Relaxed crystal structures

FeSc3O6 (P-6m2), relaxed in r2SCAN+U:
{"group": "P-6m2", "cell": {"a": 3.325, "c": 12.379}, "sites": [["Fe", "1a", 0, 0, 0], ["Sc", "1d", "1/3", "2/3", 0.5], ["Sc", "2i", "2/3", "1/3", 0.2447], ["O", "1b", 0, 0, 0.5], ["O", "1c", "1/3", "2/3", 0], ["O", "2g", 0, 0, 0.1641], ["O", "2h", "1/3", "2/3", 0.3268]]}

FeSc3O6 (Pna21), relaxed in r2SCAN+U:
{"group": "Pna2_1", "cell": {"a": 5.352, "b": 9.089, "c": 9.836}, "sites": [["Sc", "4a", 0.1882, 0.1524, 0.5807], ["Sc", "4a", 0.676, 0.0367, 0.7984], ["Fe", "4a", 0.1728, 0.1542, 0.0034], ["Sc", "4a", 0.8107, 0.1579, 0.3068], ["O", "4a", 0.9821, 0.3258, 0.4257], ["O", "4a", 0.5142, 0.4936, 0.4328], ["O", "4a", 0.6501, 0.9964, 0.201], ["O", "4a", 0.1558, 0.1581, 0.1971], ["O", "4a", 0.8485, 0.171, 0.6717], ["O", "4a", 0.5028, 0.1765, 0.9444]]}

FeSc3O6 (R3), relaxed in r2SCAN+U:
{"group": "R3", "cell": {"a": 5.269, "c": 28.193}, "sites": [["Fe", "3a", 0, 0, 0.0725], ["Sc", "3a", 0, 0, 0.1763], ["Sc", "3a", 0, 0, 0.3221], ["Sc", "3a", 0, 0, 0.4285], ["Sc", "3a", 0, 0, 0.572], ["Sc", "3a", 0, 0, 0.6797], ["Fe", "3a", 0, 0, 0.8219], ["Sc", "3a", 0, 0, 0.927], ["O", "9b", 0.7067, 0.0179, 0.124], ["O", "9b", 0.3105, 0.0151, 0.3756], ["O", "9b", 0.7018, 0.0007, 0.6251], ["O", "9b", 0.2993, 0.0032, 0.8736]]}

FeSc3O6 (Ibca), relaxed in r2SCAN+U:
{"group": "Ibca", "cell": {"a": 9.711, "b": 9.739, "c": 9.768}, "sites": [["Sc", "8b", 0.25, 0.25, 0.25], ["Fe", "8c", 0.9656, 0, 0.25], ["Sc", "8d", 0.25, 0.9668, 0], ["Sc", "8e", 0, 0.25, 0.9648], ["O", "16f", 0.3943, 0.1499, 0.3789], ["O", "16f", 0.3843, 0.3948, 0.1563], ["O", "16f", 0.1551, 0.3795, 0.3913]]}

FeSc3O6 (Pcca), relaxed in r2SCAN+U:
{"group": "Pcca", "cell": {"a": 9.75, "b": 9.721, "c": 9.734}, "sites": [["Fe", "4a", 0, 0, 0], ["Fe", "4d", 0.25, 0, 0.2867], ["Sc", "4b", 0, 0.5, 0], ["Sc", "4e", 0.25, 0.5, 0.215], ["Sc", "4c", 0, 0.2812, 0.25], ["Sc", "4c", 0, 0.7927, 0.25], ["Sc", "8f", 0.7145, 0.755, -0.0022], ["O", "8f", 0.1408, 0.9137, 0.134], ["O", "8f", 0.1298, 0.1357, 0.9075], ["O", "8f", 0.9033, 0.1255, 0.1399], ["O", "8f", 0.6428, 0.4015, 0.6303], ["O", "8f", 0.6304, 0.6432, 0.4047], ["O", "8f", 0.4044, 0.6341, 0.6427]]}

FeSc3O6 (C2/c), relaxed in r2SCAN+U:
{"group": "I2/a", "cell": {"a": 9.735, "b": 9.729, "c": 9.745, "beta": 90.22}, "sites": [["Fe", "4a", 0, 0, 0], ["Fe", "4e", 0.25, 0.2833, 0], ["Sc", "4b", 0, 0.5, 0], ["Sc", "4e", 0.25, 0.7891, 0], ["Sc", "8f", 0.2856, 0.004, 0.2478], ["Sc", "8f", 0.0005, 0.2489, 0.2868], ["O", "8f", 0.1404, 0.1332, 0.9125], ["O", "8f", 0.1279, 0.9089, 0.1405], ["O", "8f", 0.9067, 0.1366, 0.1294], ["O", "8f", 0.8566, 0.3685, 0.9026], ["O", "8f", 0.8674, 0.5969, 0.1387], ["O", "8f", 0.0981, 0.3545, 0.1309]]}

FeSc3O6 (C2), relaxed in r2SCAN+U:
{"group": "C2", "cell": {"a": 13.782, "b": 9.737, "c": 13.754, "beta": 89.94}, "sites": [["Fe", "4c", 0.1255, 0, 0.12], ["Fe", "4c", 0.1254, 0.5004, 0.1218], ["Fe", "2a", 0, 0.2848, 0], ["Fe", "2a", 0, 0.7831, 0], ["Fe", "4c", 0.2684, 0.2503, 0.982], ["Sc", "4c", 0.625, 0.0001, 0.6274], ["Sc", "4c", 0.6247, 0.5005, 0.6273], ["Sc", "2b", 0, 0.2866, 0.5], ["Sc", "2b", 0, 0.7855, 0.5], ["Sc", "4c", 0.2485, 0.7139, 0.246], ["Sc", "4c", 0.2504, 0.2137, 0.244], ["Sc", "4c", 0.7677, 0.25, 0.4819], ["Sc", "4c", 0.9831, 0.7503, 0.2633], ["Sc", "4c", 0.4799, 0.7501, 0.7736], ["Sc", "4c", 0.8935, 0.0014, 0.1378], ["Sc", "4c", 0.1429, 0.0004, 0.3905], ["Sc", "4c", 0.3929, -0.0013, 0.6457], ["Sc", "4c", 0.6434, -0.0005, 0.8986], ["O", "4c", 0.0113, 0.132, 0.096], ["O", "4c", 0.1314, 0.8995, 0.9904], ["O", "4c", 0.2368, 0.1394, 0.0994], ["O", "4c", 0.1489, 0.3703, 0.2374], ["O", "4c", 0.259, 0.5956, 0.1141], ["O", "4c", 0.1458, 0.3571, 0.0148], ["O", "4c", 0.2404, 0.8701, 0.1446], ["O", "4c", 0.1209, 0.0914, 0.2544], ["O", "4c", 0.0141, 0.8609, 0.1375], ["O", "4c", 0.0994, 0.6339, 0.0112], ["O", "4c", 0.9912, 0.4053, 0.1225], ["O", "4c", 0.1063, 0.6372, 0.233], ["O", "4c", 0.5059, 0.1312, 0.604], ["O", "4c", 0.6303, 0.9061, 0.4891], ["O", "4c", 0.739, 0.144, 0.6104], ["O", "4c", 0.6473, 0.3695, 0.7479], ["O", "4c", 0.7615, 0.5955, 0.6218], ["O", "4c", 0.6426, 0.359, 0.5119], ["O", "4c", 0.7439, 0.8687, 0.65], ["O", "4c", 0.6195, 0.0943, 0.7657], ["O", "4c", 0.5108, 0.8565, 0.6454], ["O", "4c", 0.602, 0.631, 0.5067], ["O", "4c", 0.4884, 0.4046, 0.6326], ["O", "4c", 0.6072, 0.6434, 0.7433]]}

FeSc3O6 (P1), relaxed in r2SCAN+U:
{"group": "P1", "cell": {"a": 8.446, "b": 9.734, "c": 13.746, "alpha": 90.21, "beta": 90.11, "gamma": 54.75}, "sites": [["Fe", "1a", 0.25, 0.875, 0.123], ["Fe", "1a", 0.2499, 0.3745, 0.1249], ["Fe", "1a", -0.0025, 0.286, 0.004], ["Fe", "1a", 0.0023, 0.7809, 0.0072], ["Fe", "1a", 0.534, 0.9831, 0.9889], ["Fe", "1a", 0.4667, 0.5183, 0.0236], ["Fe", "1a", 0.7836, 0.107, 0.1423], ["Fe", "1a", 0.7145, 0.6416, 0.107], ["Sc", "1a", 0.7503, 0.1248, 0.8859], ["Sc", "1a", 0.7505, 0.6266, 0.8825], ["Sc", "1a", 0.2503, 0.3746, 0.6287], ["Sc", "1a", 0.7498, 0.6233, 0.3733], ["Sc", "1a", 0.2502, 0.8745, 0.6286], ["Sc", "1a", 0.7508, 0.123, 0.374], ["Sc", "1a", 0.0005, 0.2854, 0.5011], ["Sc", "1a", 0.0003, 0.7841, 0.5013], ["Sc", "1a", 0.5003, 0.4624, 0.2478], ["Sc", "1a", 0.5001, 0.9652, 0.7559], ["Sc", "1a", 0.4999, 0.9623, 0.2451], ["Sc", "1a", 0.4997, 0.464, 0.757], ["Sc", "1a", 0.5358, 0.4812, 0.4834], ["Sc", "1a", 0.4651, 0.0164, 0.5194], ["Sc", "1a", 0.9656, 0.7664, 0.264], ["Sc", "1a", 0.0354, 0.7326, 0.7383], ["Sc", "1a", 0.9636, 0.2676, 0.7739], ["Sc", "1a", 0.0369, 0.2296, 0.2276], ["Sc", "1a", 0.2157, 0.8927, 0.8656], ["Sc", "1a", 0.2856, 0.8563, 0.3917], ["Sc", "1a", 0.7148, 0.1428, 0.6107], ["Sc", "1a", 0.7857, 0.6063, 0.6466], ["Sc", "1a", 0.2144, 0.3905, 0.3557], ["Sc", "1a", 0.286, 0.3578, 0.9017], ["O", "1a", 0.0155, 0.1208, 0.0982], ["O", "1a", 0.9871, 0.1401, 0.9051], ["O", "1a", 0.2653, 0.7666, 0.9944], ["O", "1a", 0.7351, 0.0291, 0.0213], ["O", "1a", 0.4727, 0.8975, 0.102], ["O", "1a", 0.521, 0.3843, 0.9022], ["O", "1a", 0.2963, 0.2209, 0.239], ["O", "1a", 0.7041, 0.5173, 0.7624], ["O", "1a", 0.527, 0.3312, 0.1163], ["O", "1a", 0.4783, 0.8597, 0.8892], ["O", "1a", 0.2909, 0.2117, 0.0201], ["O", "1a", 0.7131, 0.4976, 0.9949], ["O", "1a", 0.4866, 0.6285, 0.1487], ["O", "1a", 0.5137, 0.1124, 0.8602], ["O", "1a", 0.2408, 0.9713, 0.2568], ["O", "1a", 0.7596, 0.2128, 0.7463], ["O", "1a", 0.0286, 0.8507, 0.1422], ["O", "1a", 0.9775, 0.8664, 0.8683], ["O", "1a", 0.2006, 0.5334, 0.0167], ["O", "1a", 0.8016, 0.733, 1.0024], ["O", "1a", 0.977, 0.4176, 0.1257], ["O", "1a", 0.0228, 0.3921, 0.8794], ["O", "1a", 0.2148, 0.5306, 0.2345], ["O", "1a", 0.7855, 0.7486, 0.7672], ["O", "1a", 0.0128, 0.6244, 0.6053], ["O", "1a", 0.9872, 0.6363, 0.3966], ["O", "1a", 0.2612, 0.2745, 0.4901], ["O", "1a", 0.74, 0.5356, 0.5121], ["O", "1a", 0.4776, 0.4043, 0.6115], ["O", "1a", 0.5231, 0.8815, 0.3905], ["O", "1a", 0.2954, 0.7217, 0.7495], ["O", "1a", 0.7044, 0.0164, 0.2515], ["O", "1a", 0.5228, 0.8336, 0.6232], ["O", "1a", 0.4775, 0.3553, 0.3797], ["O", "1a", 0.285, 0.7151, 0.5131], ["O", "1a", 0.7151, 0.0001, 0.4896], ["O", "1a", 0.4881, 0.1247, 0.652], ["O", "1a", 0.5128, 0.6107, 0.3521], ["O", "1a", 0.2387, 0.4741, 0.7675], ["O", "1a", 0.7601, 0.7113, 0.2338], ["O", "1a", 0.0231, 0.3449, 0.6463], ["O", "1a", 0.9776, 0.366, 0.356], ["O", "1a", 0.2047, 0.0276, 0.5078], ["O", "1a", 0.7965, 0.2316, 0.4946], ["O", "1a", 0.9774, 0.9155, 0.6344], ["O", "1a", 0.0229, 0.8913, 0.3688], ["O", "1a", 0.2153, 0.0341, 0.7439], ["O", "1a", 0.7869, 0.2447, 0.258]]}

Sc2O3 (R-3c), no spin, relaxed in r2SCAN+U:
{"group": "R-3c", "cell": {"a": 5.333, "c": 14.222}, "sites": [["Sc", "12c", 0, 0, 0.1441], ["O", "18e", 0.2992, 0, 0.25]]}

FeSc3O6 (Ia-3), relaxed in HSE06:
{"group": "Ia-3", "cell": {"a": 9.725}, "sites": [["Fe", "8b", 0.25, 0.25, 0.25], ["Sc", "24d", 0.9618, 0, 0.25], ["O", "48e", 0.3884, 0.1578, 0.3806]]}

FeSc3O6 (Pna21), relaxed in HSE06:
{"group": "Pna2_1", "cell": {"a": 5.341, "b": 9.086, "c": 9.828}, "sites": [["Sc", "4a", 0.1882, 0.152, 0.5807], ["Sc", "4a", 0.6764, 0.0371, 0.7979], ["Fe", "4a", 0.1713, 0.1547, 0.0033], ["Sc", "4a", 0.81, 0.1579, 0.3066], ["O", "4a", 0.9806, 0.3254, 0.4248], ["O", "4a", 0.5142, 0.4941, 0.4326], ["O", "4a", 0.6501, 0.9959, 0.2017], ["O", "4a", 0.1549, 0.1578, 0.1965], ["O", "4a", 0.848, 0.171, 0.6708], ["O", "4a", 0.5007, 0.1771, 0.9445]]}

FeSc3O6 (P-1), relaxed in r2SCAN+U:
{"group": "P-1", "cell": {"a": 8.442, "b": 9.729, "c": 13.783, "alpha": 90.1, "beta": 90.03, "gamma": 54.61}, "sites": [["Fe", "1a", 0, 0, 0], ["Fe", "1c", 0, 0.5, 0], ["Fe", "2i", 0.5354, 0.2274, 0.0181], ["Fe", "2i", 0.7488, 0.9092, 0.8809], ["Fe", "2i", 0.2852, 0.1093, 0.8629], ["Sc", "1b", 0, 0, 0.5], ["Sc", "1g", 0, 0.5, 0.5], ["Sc", "2i", 0.751, 0.4115, 0.8773], ["Sc", "2i", 0.2124, 0.6467, 0.8971], ["Sc", "2i", 0.5012, 0.2472, 0.7555], ["Sc", "2i", 0.5005, 0.7543, 0.7538], ["Sc", "2i", 0.9645, 0.018, 0.737], ["Sc", "2i", 0.0366, 0.4835, 0.7721], ["Sc", "2i", 0.2486, 0.0913, 0.6277], ["Sc", "2i", 0.2505, 0.5885, 0.6271], ["Sc", "2i", 0.7855, 0.8579, 0.6094], ["Sc", "2i", 0.7132, 0.3933, 0.6448], ["Sc", "2i", 0.5351, 0.7323, 0.5181], ["O", "2i", 0.2389, 0.7555, 0.0246], ["O", "2i", 0.7774, 0.9727, 0.0211], ["O", "2i", 0.727, 0.5448, 0.0054], ["O", "2i", 0.0536, 0.3405, 0.1124], ["O", "2i", 0.9977, 0.0959, 0.13], ["O", "2i", 0.9567, 0.6616, 0.1077], ["O", "2i", 0.4516, 0.137, 0.1251], ["O", "2i", 0.5116, 0.8442, 0.1062], ["O", "2i", 0.5365, 0.3683, 0.133], ["O", "2i", 0.7362, 0.7637, 0.2675], ["O", "2i", 0.2719, 0.0113, 0.2604], ["O", "2i", 0.2257, 0.4817, 0.2522], ["O", "2i", 0.2642, 0.7365, 0.2252], ["O", "2i", 0.7271, 0.4929, 0.2285], ["O", "2i", 0.7738, 0.0137, 0.2377], ["O", "2i", 0.0104, 0.4005, 0.362], ["O", "2i", 0.4898, 0.6625, 0.3836], ["O", "2i", 0.0348, 0.841, 0.3846], ["O", "2i", 0.4659, 0.1244, 0.362], ["O", "2i", 0.9546, 0.1529, 0.379], ["O", "2i", 0.5467, 0.3562, 0.3657], ["O", "2i", 0.7622, 0.7499, 0.4762], ["O", "2i", 0.2275, 0.5298, 0.4825], ["O", "2i", 0.2721, 0.9597, 0.4944]]}

FeSc3O6 (R-3), relaxed in r2SCAN+U:
{"group": "R-3", "cell": {"a": 8.812, "c": 10.287}, "sites": [["Fe", "3a", 0, 0, 0], ["Fe", "3b", 0, 0, 0.5], ["Sc", "18f", 0.0423, 0.2672, 0.2056], ["O", "18f", 0.0244, 0.2106, 0.4003], ["O", "18f", 0.0274, 0.1877, 0.8766]]}

Sc2O3 (R-3), no spin, relaxed in r2SCAN+U:
{"group": "R-3", "cell": {"a": 8.892, "c": 10.462}, "sites": [["Sc", "3a", 0, 0, 0], ["Sc", "3b", 0, 0, 0.5], ["Sc", "18f", 0.0407, 0.2664, 0.208], ["O", "18f", 0.0237, 0.2152, 0.3999], ["O", "18f", 0.0272, 0.1889, 0.8721]]}
